Relaxed structures: Fm-3m RbCl(110) on P-3m1 ZrS2(0001)

4 cells of RbCl(110) on 10 of ZrS2(0001), with [001] along [1-100]; the film is strained by −0.8% and −2.8% in the plane and +1.0% along its normal. The learned potential PET-MAD placed the film on the substrate, for up to three pairs of terminations. DFT then relaxed up to 6 Å on each side of the interface, with the rest of the substrate held and the rest of the film rigid, and the same atoms of each slab alone.

The interface (32 Cl, 32 Rb, 80 S and 40 Zr atoms), relaxed in r2SCAN+rVV10:
184
Lattice="0 6.3703 0 -18.3894 0 0 0 0 53.76" pbc="T T F"
S -16.552 1.054 7.074
S -12.874 1.054 7.074
S -9.196 1.054 7.074
S -5.518 1.054 7.074
S -1.84 1.054 7.074
S -14.713 4.239 7.074
S -11.035 4.239 7.074
S -7.357 4.239 7.074
S -3.679 4.239 7.074
S -0.001 4.239 7.074
Zr -16.554 3.173 8.513
Zr -12.876 3.173 8.513
Zr -9.198 3.173 8.513
Zr -5.521 3.173 8.513
Zr -1.843 3.173 8.513
Zr -14.715 6.358 8.513
Zr -11.037 6.358 8.513
Zr -7.359 6.358 8.513
Zr -3.682 6.358 8.513
Zr -0.004 6.358 8.513
S -14.712 2.119 9.946
S -11.034 2.119 9.946
S -7.356 2.119 9.946
S -3.678 2.119 9.946
S 0 2.119 9.946
S -16.55 5.305 9.946
S -12.873 5.305 9.946
S -9.195 5.305 9.946
S -5.517 5.305 9.946
S -1.839 5.305 9.946
S -16.55 1.062 12.868
S -12.873 1.062 12.868
S -9.195 1.062 12.868
S -5.517 1.062 12.868
S -1.839 1.062 12.868
S -14.711 4.247 12.868
S -11.034 4.247 12.868
S -7.356 4.247 12.868
S -3.678 4.247 12.868
S 0 4.247 12.868
Zr -14.711 0 14.309
Zr -11.034 0 14.309
Zr -7.356 0 14.309
Zr -3.678 0 14.309
Zr 0 0 14.309
Zr -16.55 3.185 14.309
Zr -12.873 3.185 14.309
Zr -9.195 3.185 14.309
Zr -5.517 3.185 14.309
Zr -1.839 3.185 14.309
S -14.711 2.123 15.75
S -11.034 2.123 15.75
S -7.356 2.123 15.75
S -3.678 2.123 15.75
S 0 2.123 15.75
S -16.55 5.309 15.75
S -12.873 5.309 15.75
S -9.195 5.309 15.75
S -5.517 5.309 15.75
S -1.839 5.309 15.75
S -16.55 1.062 18.725
S -12.873 1.062 18.725
S -9.195 1.062 18.725
S -5.517 1.062 18.725
S -1.839 1.062 18.725
S -14.711 4.247 18.725
S -11.034 4.247 18.725
S -7.356 4.247 18.725
S -3.678 4.247 18.725
S 0 4.247 18.725
Zr -14.711 0 20.166
Zr -11.034 0 20.166
Zr -7.356 0 20.166
Zr -3.678 0 20.166
Zr 0 0 20.166
Zr -16.55 3.185 20.166
Zr -12.873 3.185 20.166
Zr -9.195 3.185 20.166
Zr -5.517 3.185 20.166
Zr -1.839 3.185 20.166
S -14.711 2.123 21.606
S -11.034 2.123 21.606
S -7.356 2.123 21.606
S -3.678 2.123 21.606
S 0 2.123 21.606
S -16.55 5.309 21.606
S -12.873 5.309 21.606
S -9.195 5.309 21.606
S -5.517 5.309 21.606
S -1.839 5.309 21.606
S -16.553 1.059 24.539
S -12.87 1.062 24.543
S -9.194 1.074 24.555
S -5.518 1.079 24.557
S -1.843 1.07 24.551
S -14.711 4.232 24.552
S -11.03 4.229 24.567
S -7.356 4.224 24.58
S -3.682 4.225 24.576
S -0.006 4.23 24.561
Zr -16.55 3.177 26.002
Zr -12.876 3.177 26.007
Zr -9.197 3.177 26.029
Zr -5.518 3.176 26.035
Zr -1.838 3.177 26.022
Zr -14.713 6.362 25.968
Zr -11.036 6.362 25.978
Zr -7.357 6.364 25.98
Zr -3.679 6.363 25.979
Zr 0.001 6.362 25.973
S -18.378 2.11 27.434
S -14.716 2.113 27.421
S -11.049 2.108 27.447
S -16.55 5.31 27.44
S -12.877 5.311 27.439
S -9.197 5.314 27.43
S -5.518 5.316 27.424
S -1.838 5.313 27.434
S -7.361 2.102 27.473
S -3.67 2.103 27.465
Rb -5.346 0.629 30.45
Rb -14.532 0.445 30.463
Rb -0.75 0.507 30.467
Rb -9.921 0.578 30.463
Cl -14.534 3.648 30.469
Cl -0.739 3.699 30.468
Cl -9.936 3.757 30.472
Cl -5.338 3.797 30.476
Cl -16.833 0.501 32.702
Cl -12.23 0.526 32.698
Cl -7.632 0.573 32.704
Cl -3.047 0.553 32.699
Rb -16.831 3.687 32.709
Rb -12.236 3.711 32.709
Rb -3.038 3.738 32.712
Rb -7.638 3.757 32.717
Rb -14.533 0.536 35.068
Rb -9.935 0.536 35.068
Rb -5.338 0.536 35.068
Rb -0.741 0.536 35.068
Cl -14.533 3.721 35.068
Cl -9.935 3.721 35.068
Cl -5.338 3.721 35.068
Cl -0.741 3.721 35.068
Cl -16.832 0.536 37.409
Cl -12.234 0.536 37.409
Cl -7.637 0.536 37.409
Cl -3.04 0.536 37.409
Rb -16.832 3.721 37.409
Rb -12.234 3.721 37.409
Rb -7.637 3.721 37.409
Rb -3.04 3.721 37.409
Rb -14.533 0.536 39.75
Rb -9.935 0.536 39.75
Rb -5.338 0.536 39.75
Rb -0.741 0.536 39.75
Cl -14.533 3.721 39.75
Cl -9.935 3.721 39.75
Cl -5.338 3.721 39.75
Cl -0.741 3.721 39.75
Cl -16.832 0.536 42.091
Cl -12.234 0.536 42.091
Cl -7.637 0.536 42.091
Cl -3.04 0.536 42.091
Rb -16.832 3.721 42.091
Rb -12.234 3.721 42.091
Rb -7.637 3.721 42.091
Rb -3.04 3.721 42.091
Rb -14.527 0.54 44.452
Rb -9.93 0.54 44.452
Rb -5.332 0.54 44.452
Rb -0.735 0.54 44.452
Cl -14.537 3.726 44.482
Cl -9.939 3.726 44.482
Cl -5.342 3.726 44.482
Cl -0.745 3.726 44.482
Cl -16.822 0.535 46.709
Cl -12.225 0.535 46.709
Cl -7.627 0.535 46.709
Cl -3.03 0.535 46.709
Rb -16.837 3.72 46.707
Rb -12.24 3.72 46.707
Rb -7.643 3.72 46.707
Rb -3.045 3.72 46.707

The strained slab of Fm-3m RbCl(110) alone (32 Cl and 32 Rb atoms), relaxed in r2SCAN+rVV10:
64
Lattice="0 6.3703 0 -18.3894 0 0 0 0 30.24" pbc="T T F"
Rb -14.54 0.534 6.998
Rb -9.935 0.53 6.99
Rb -5.326 0.539 7.01
Rb -0.751 0.526 7.002
Cl -14.528 3.72 6.985
Cl -9.929 3.713 6.988
Cl -5.331 3.722 6.991
Cl -0.736 3.712 6.99
Cl -16.835 0.542 9.225
Cl -12.236 0.529 9.222
Cl -7.635 0.525 9.223
Cl -3.038 0.526 9.239
Rb -16.826 3.727 9.249
Rb -12.235 3.716 9.244
Rb -7.635 3.711 9.248
Rb -3.041 3.711 9.245
Rb -14.535 0.528 11.614
Rb -9.937 0.528 11.614
Rb -5.34 0.528 11.614
Rb -0.743 0.528 11.614
Cl -14.535 3.713 11.614
Cl -9.937 3.713 11.614
Cl -5.34 3.713 11.614
Cl -0.743 3.713 11.614
Cl -16.833 0.528 13.955
Cl -12.236 0.528 13.955
Cl -7.639 0.528 13.955
Cl -3.041 0.528 13.955
Rb -16.833 3.713 13.955
Rb -12.236 3.713 13.955
Rb -7.639 3.713 13.955
Rb -3.041 3.713 13.955
Rb -14.535 0.528 16.296
Rb -9.937 0.528 16.296
Rb -5.34 0.528 16.296
Rb -0.743 0.528 16.296
Cl -14.535 3.713 16.296
Cl -9.937 3.713 16.296
Cl -5.34 3.713 16.296
Cl -0.743 3.713 16.296
Cl -16.833 0.528 18.637
Cl -12.236 0.528 18.637
Cl -7.639 0.528 18.637
Cl -3.041 0.528 18.637
Rb -16.833 3.713 18.637
Rb -12.236 3.713 18.637
Rb -7.639 3.713 18.637
Rb -3.041 3.713 18.637
Rb -14.529 0.532 20.998
Rb -9.931 0.532 20.998
Rb -5.334 0.532 20.998
Rb -0.737 0.532 20.998
Cl -14.538 3.718 21.029
Cl -9.941 3.718 21.029
Cl -5.344 3.718 21.029
Cl -0.746 3.718 21.029
Cl -16.824 0.527 23.255
Cl -12.226 0.527 23.255
Cl -7.629 0.527 23.255
Cl -3.032 0.527 23.255
Rb -16.839 3.713 23.254
Rb -12.242 3.713 23.254
Rb -7.644 3.713 23.254
Rb -3.047 3.713 23.254
